Relaxed structures: GaAs0.375Sb0.625/In0.25Al0.75As on In0.215Ga0.785As(001)

Each layer is strained to the substrate's lattice, and an alloy is one quasirandom cell.

Bulk GaAs0.375Sb0.625, strained in its (001) plane (GaAs0.375Sb0.625), relaxed in r2SCAN+rVV10:
{"group": "Pm", "cell": {"a": 8.125, "b": 8.125, "c": 12.208, "beta": 90.0}, "sites": [["As", "1a", 0.0051, 0, 0.433], ["As", "1a", 0.4955, 0, 0.9424], ["As", "1a", 0.4966, 0, 0.4332], ["As", "1b", 0.4939, 0.5, 0.4327], ["As", "2c", 0.2555, 0.2462, 0.1914], ["Ga", "1a", 0.2518, 0, 0.3118], ["Ga", "1a", 0.2627, 0, 0.818], ["Ga", "1a", 0.7359, 0, 0.8213], ["Ga", "1a", 0.7506, 0, 0.3255], ["Ga", "1b", 0.2495, 0.5, 0.808], ["Ga", "1b", 0.2612, 0.5, 0.3039], ["Ga", "1b", 0.7359, 0.5, 0.3174], ["Ga", "1b", 0.7505, 0.5, 0.8119], ["Ga", "2c", 0.0014, 0.2362, 0.5559], ["Ga", "2c", 0.0127, 0.2498, 0.0737], ["Ga", "2c", 0.4894, 0.2378, 0.0645], ["Ga", "2c", 0.4974, 0.2499, 0.5473], ["Sb", "1a", 0.0029, 0, 0.9421], ["Sb", "1b", 0.0031, 0.5, 0.4338], ["Sb", "1b", 0.004, 0.5, 0.9419], ["Sb", "1b", 0.4963, 0.5, 0.9408], ["Sb", "2c", 0.2538, 0.2451, 0.6834], ["Sb", "2c", 0.7454, 0.2455, 0.6834], ["Sb", "2c", 0.7467, 0.246, 0.1916]]}

Bulk In0.25Al0.75As, strained in its (001) plane (12 Al, 16 As and 4 In atoms), relaxed in r2SCAN+rVV10:
32
Lattice="8.1247 0 0 0 8.1247 0 0 0 11.5739" pbc="T T T"
Al 4.109 4.079 0.698
Al 8.075 4.083 0.696
Al 4.116 8.106 0.699
In 8.069 8.103 0.698
As 2.028 4.063 1.992
As 2.128 0 2.08
As 6.092 4.075 2.193
As 5.993 8.117 2.282
Al 6.078 2.05 3.648
In 2.043 2.054 3.645
In 2.045 6.071 3.645
Al 6.08 6.079 3.641
As 8.017 6.093 5.129
As 4.158 2.04 5.173
As 8.028 2.032 5.151
As 4.172 6.083 5.152
Al 4.103 4.075 6.535
Al 8.077 4.076 6.533
Al 4.106 8.11 6.54
Al 8.081 8.111 6.536
As 2.038 4.159 7.848
As 2.032 8.029 7.872
As 6.094 0 8.002
As 6.079 4.062 7.979
In 2.055 2.044 9.379
Al 6.076 2.045 9.383
Al 2.051 6.079 9.372
Al 6.08 6.079 9.382
As 8.118 5.995 10.736
As 8.019 2.129 10.826
As 4.078 6.093 10.824
As 4.176 2.029 10.914

A superlattice of the two layers (17 Al, 35 As, 24 Ga, 7 In and 13 Sb atoms), relaxed in r2SCAN:
96
Lattice="8.1247 0 0 0 8.1247 0 0 0 35.6914" pbc="T T T"
Ga 0.064 0.001 0.842
Ga 4.009 0.031 0.82
Ga 4.01 4.035 0.86
Ga 0.063 4.063 0.853
As 2.048 0.018 2.297
As 2.042 4.046 2.314
Sb 6.085 0.019 2.38
Sb 6.093 4.046 2.399
Ga 2.088 6.098 3.709
Ga 2.038 2.029 3.777
Ga 6.001 6.099 3.935
Ga 6.098 2.028 3.999
As 0.05 2.03 5.298
As 4.019 2.031 5.293
As 3.994 6.095 5.287
Sb 0.038 6.097 5.352
Ga 4.033 0 6.699
Ga 4.033 4.063 6.699
Ga 0.02 0.126 6.819
Ga 0.02 3.938 6.818
Sb 2.063 0.044 8.378
Sb 6.056 0.04 8.364
Sb 2.065 4.02 8.383
Sb 6.055 4.024 8.367
Ga 2.023 6.098 9.901
Ga 6.106 6.097 9.943
Ga 2.127 2.028 10.03
Ga 5.978 2.029 10.06
As 4.023 2.022 11.535
Sb 4.034 6.105 11.515
Sb 0.021 2.033 11.557
Sb 0.036 6.098 11.552
Ga 3.98 0.103 13.048
Ga 3.974 3.962 13.006
Ga 0.11 0.004 13.177
Ga 0.11 4.065 13.172
As 2.091 0.038 14.623
Sb 6.063 0.044 14.611
As 2.108 4.035 14.592
Sb 6.041 4.031 14.57
Ga 2.165 6.088 15.989
Ga 2.071 2.052 16.096
Ga 5.932 6.085 16.116
Ga 6.083 2.057 16.235
As 0.032 2.128 17.522
Sb 0.007 6.005 17.465
As 4.054 2.033 17.62
As 4.03 6.094 17.623
Al 4.078 0.009 19.037
Al 4.072 4.054 19.035
In 8.099 0.071 19.097
Al 8.107 3.977 19.102
As 2.042 4.041 20.404
As 2.144 0.012 20.491
As 6.072 4.035 20.534
As 5.975 0.017 20.62
Al 6.059 2.042 22.034
In 2.043 6.068 22.031
Al 6.077 6.075 21.971
In 2.064 2.049 22.069
As 8.019 2.029 23.533
As 4.186 6.079 23.52
As 8.001 6.089 23.493
As 4.171 2.038 23.592
Al 4.108 4.083 24.93
Al 8.073 4.076 24.914
Al 4.111 8.097 24.932
Al 8.076 8.105 24.916
As 2.036 4.158 26.24
As 2.03 8.024 26.261
As 6.084 4.063 26.371
As 6.097 8.12 26.392
In 2.056 2.04 27.782
Al 6.081 2.042 27.771
Al 2.05 6.077 27.77
Al 6.083 6.078 27.772
As 8.112 5.995 29.13
As 8.011 2.125 29.23
As 4.088 6.093 29.219
As 4.19 2.027 29.313
Al 4.125 4.081 30.672
Al 8.064 4.088 30.667
Al 4.134 8.102 30.679
In 8.054 8.094 30.68
As 2.029 4.072 31.928
As 2.131 8.115 32.03
As 6.097 4.088 32.201
As 5.993 8.104 32.303
In 2.027 2.06 33.565
In 2.055 6.065 33.595
Al 6.084 2.054 33.651
Al 6.077 6.073 33.7
As 8.063 2.037 35.125
As 4.114 2.056 35.113
As 8.077 6.089 35.138
As 4.119 6.073 35.178
